Relaxed point defects in CsTlF4 (Pbcm)

Each is one defect in a periodic cell, named by the atoms that it adds and removes. Nearby atoms may have rearranged, and its site needn't be the most stable one. Unless it was free, the lattice is the bulk crystal's, which may come from another functional.

Co in place of one Tl atom (CoCs8F32Tl7, atomic moments summing to 3.9 μB), loosely relaxed in r2SCAN:
48
Lattice="6.564 8.4591 0 6.564 -8.4591 0 6.564 0 -8.5546" pbc="T T T"
Tl 13.143 4.343 -8.553
F 12.458 -2.156 -8.508
F 12.522 6.521 -8.529
F 8.247 -0.487 -8.163
F 15.121 -0.486 -8.183
F 11.149 -4.798 -8.085
F 11.195 3.813 -8.093
F 6.114 0.159 -6.589
Cs 9.967 -2.495 -6.454
Cs 9.695 1.72 -6.462
F 13.784 -4.155 -6.421
F 12.623 0.185 -6.378
Cs 16.288 1.678 -6.415
F 13.813 4.365 -6.412
Cs 9.915 5.958 -6.406
F 11.184 -4.773 -4.765
F 11.2 3.66 -4.783
F 8.544 -0.555 -4.745
F 15.064 -0.545 -4.606
F 5.786 -2.118 -4.372
Tl 6.578 -0.013 -4.388
Tl 6.564 -4.23 -4.278
F 12.37 -2.11 -4.302
F 7.322 2.11 -4.256
Tl 6.564 4.229 -4.278
Tl 13.115 0.013 -4.17
F 13.907 2.118 -4.186
F 4.629 0.545 -3.951
F 8.492 -3.659 -3.773
F 11.149 0.555 -3.813
F 8.507 4.773 -3.791
Cs 9.777 -5.958 -2.151
F 7.07 -0.185 -2.18
F 5.879 -4.364 -2.144
Cs 3.405 -1.679 -2.143
Cs 9.999 -1.721 -2.095
Cs 9.725 2.494 -2.104
F 5.907 4.155 -2.136
F 13.579 -0.159 -1.969
F 8.497 -3.813 -0.463
F 8.543 4.798 -0.473
F 4.572 0.486 -0.375
F 11.446 0.486 -0.395
F 7.17 -6.52 -0.029
Tl 6.549 -4.343 -0.003
Co 0 0 -0.002
Tl 6.565 0 -0.001
F 7.235 2.156 -0.049

Co in place of one Tl atom (CoCs8F32Tl7, charge +2, atomic moments summing to 1.9 μB), loosely relaxed in r2SCAN:
48
Lattice="6.564 8.4591 0 6.564 -8.4591 0 6.564 0 -8.5546" pbc="T T T"
F 12.441 -2.143 -8.461
F 12.624 6.731 -8.52
F 15.114 -0.481 -8.182
F 8.185 -0.449 -8.195
F 11.169 -4.924 -8.122
F 11.203 4.079 -8.124
F 6.194 0.138 -6.805
Cs 9.747 1.861 -6.496
F 13.745 -4.187 -6.439
Cs 10.001 -2.532 -6.414
F 12.632 0.271 -6.375
Cs 16.084 1.797 -6.353
F 13.827 4.248 -6.426
Cs 9.836 6.024 -6.305
F 8.541 -0.485 -4.92
F 11.195 -4.782 -4.742
F 11.185 3.704 -4.739
F 5.872 -2.102 -4.484
F 15.037 -0.478 -4.39
Tl 6.635 -0.012 -4.352
Tl 6.564 -4.23 -4.279
F 12.374 -2.101 -4.305
F 7.318 2.101 -4.252
Tl 6.564 4.23 -4.279
Tl 13.058 0.012 -4.205
F 4.656 0.478 -4.168
F 13.821 2.102 -4.074
F 8.506 -3.703 -3.818
F 8.498 4.783 -3.815
F 11.152 0.486 -3.635
Cs 9.856 -6.023 -2.253
Cs 3.608 -1.796 -2.204
F 7.059 -0.271 -2.182
F 5.865 -4.249 -2.131
Cs 9.944 -1.86 -2.062
Cs 9.691 2.532 -2.144
F 5.949 4.187 -2.118
F 13.5 -0.139 -1.752
F 8.489 -4.078 -0.433
F 11.509 0.447 -0.362
F 4.577 0.481 -0.375
F 8.524 4.922 -0.435
F 7.251 2.143 -0.096
F 7.069 -6.733 -0.038
Tl 6.501 -4.285 -0.001
Co 0.001 -0.001 -0.001
Tl 6.564 0 -0.001
Tl 6.628 4.286 -0.002

Co in place of one Tl atom (CoCs8F32Tl7, charge -2), loosely relaxed in r2SCAN:
48
Lattice="6.564 8.4591 0 6.564 -8.4591 0 6.564 0 -8.5546" pbc="T T T"
F 12.465 -2.213 -8.531
Tl 13.193 4.44 -8.527
F 12.505 6.704 -8.509
F 15.246 -0.532 -8.168
F 11.07 -4.875 -8.081
F 11.176 3.98 -8.059
F 8.237 -0.544 -8.047
F 6.077 0.23 -6.756
F 13.764 -4.188 -6.451
Cs 10.044 -2.485 -6.491
Cs 9.694 1.699 -6.534
Cs 16.262 1.635 -6.441
F 13.921 4.379 -6.373
F 12.653 0.201 -6.309
Cs 9.818 5.95 -6.344
F 11.223 3.62 -4.868
F 11.092 -4.778 -4.765
F 8.637 -0.594 -4.814
F 5.757 -2.128 -4.478
F 15.088 -0.499 -4.471
Tl 6.631 -0.025 -4.473
Tl 6.568 -4.215 -4.279
Tl 13.129 -4.219 -4.277
F 7.352 2.102 -4.317
F 12.35 -2.078 -4.244
Tl 13.073 0.051 -4.087
F 4.62 0.527 -4.085
F 13.944 2.156 -4.09
F 11.063 0.618 -3.751
F 8.6 4.8 -3.783
F 8.473 -3.589 -3.678
F 7.059 -0.172 -2.253
Cs 9.872 -5.93 -2.207
F 5.779 -4.347 -2.183
Cs 3.44 -1.61 -2.116
Cs 9.665 2.509 -2.066
F 5.925 4.227 -2.102
Cs 10.02 -1.677 -2.02
F 13.633 -0.2 -1.802
F 8.53 -3.949 -0.489
F 11.474 0.572 -0.513
F 8.636 4.897 -0.473
F 4.461 0.554 -0.389
F 7.205 -6.674 -0.051
Co 6.573 -8.445 -0.002
Tl 6.51 -4.411 -0.031
Tl 6.572 0.013 -0.004
F 7.236 2.242 -0.035

Co in place of one Tl atom (CoCs8F32Tl7, charge -1, atomic moments summing to 3 μB), loosely relaxed in r2SCAN:
48
Lattice="6.564 8.4591 0 6.564 -8.4591 0 6.564 0 -8.5546" pbc="T T T"
F 12.449 -2.15 -8.501
Tl 13.13 4.356 -8.549
F 12.456 6.464 -8.494
F 15.105 -0.52 -8.156
F 11.141 -4.755 -8.065
F 8.318 -0.539 -8.118
F 11.183 3.742 -8.089
Cs 9.917 -2.476 -6.471
F 6.066 0.175 -6.53
Cs 16.378 1.624 -6.463
Cs 9.631 1.668 -6.498
F 13.809 -4.156 -6.412
F 12.616 0.197 -6.386
F 13.827 4.348 -6.408
Cs 9.949 5.937 -6.424
F 11.182 -4.782 -4.777
F 11.195 3.635 -4.807
F 8.55 -0.561 -4.693
F 15.081 -0.559 -4.672
F 5.759 -2.126 -4.359
Tl 6.56 -0.017 -4.389
Tl 6.564 -4.23 -4.279
F 12.37 -2.115 -4.337
Tl 6.564 4.229 -4.279
Tl 13.133 0.017 -4.169
F 7.323 2.115 -4.22
F 13.933 2.126 -4.199
F 4.612 0.559 -3.884
F 11.143 0.561 -3.864
F 8.497 -3.635 -3.751
F 8.511 4.782 -3.78
F 5.865 -4.347 -2.15
F 7.077 -0.196 -2.171
Cs 9.742 -5.938 -2.133
Cs 10.061 -1.667 -2.059
Cs 3.314 -1.624 -2.092
Cs 9.776 2.476 -2.088
F 5.883 4.156 -2.145
F 13.626 -0.175 -2.027
F 8.51 -3.742 -0.469
F 8.552 4.754 -0.493
F 4.587 0.52 -0.401
F 11.374 0.538 -0.439
F 7.235 -6.464 -0.062
F 7.244 2.15 -0.057
Tl 6.563 -4.356 -0.009
Co 0 0 -0.001
Tl 6.564 0 -0.001

Co in place of one Tl atom (CoCs8F32Tl7, charge +1, atomic moments summing to 1 μB), relaxed in r2SCAN:
48
Lattice="6.564 8.4591 0 6.564 -8.4591 0 6.564 0 -8.5546" pbc="T T T"
F 12.484 -2.162 -8.466
F 12.601 6.69 -8.508
F 8.217 -0.456 -8.179
F 15.121 -0.477 -8.195
F 11.141 -4.847 -8.1
F 11.203 4.02 -8.113
F 6.188 0.158 -6.788
Cs 9.705 1.808 -6.509
F 13.766 -4.208 -6.433
Cs 9.987 -2.491 -6.435
F 12.671 0.244 -6.367
Cs 16.131 1.773 -6.403
F 13.84 4.277 -6.42
Cs 9.85 6.007 -6.34
F 11.187 -4.775 -4.752
F 8.551 -0.504 -4.831
F 11.198 3.675 -4.766
F 5.834 -2.107 -4.483
F 15.051 -0.497 -4.41
Tl 6.614 -0.016 -4.389
Tl 6.564 -4.23 -4.279
F 12.382 -2.099 -4.303
F 7.31 2.1 -4.254
Tl 6.564 4.23 -4.279
Tl 13.079 0.016 -4.168
F 4.641 0.497 -4.148
F 13.859 2.107 -4.075
F 8.495 -3.674 -3.791
F 8.505 4.775 -3.805
F 11.142 0.504 -3.724
Cs 9.844 -6.007 -2.219
Cs 3.562 -1.772 -2.155
F 7.02 -0.245 -2.19
F 5.853 -4.278 -2.137
Cs 9.705 2.491 -2.122
F 5.927 4.208 -2.124
Cs 9.987 -1.808 -2.047
F 13.505 -0.159 -1.769
F 8.552 4.847 -0.457
F 8.489 -4.021 -0.445
F 4.571 0.477 -0.363
F 11.475 0.455 -0.378
F 7.208 2.161 -0.092
F 7.091 -6.69 -0.049
Tl 6.513 -4.353 -0.002
Co 0 0 -0.001
Tl 6.564 0 -0.001
Tl 6.616 4.353 0
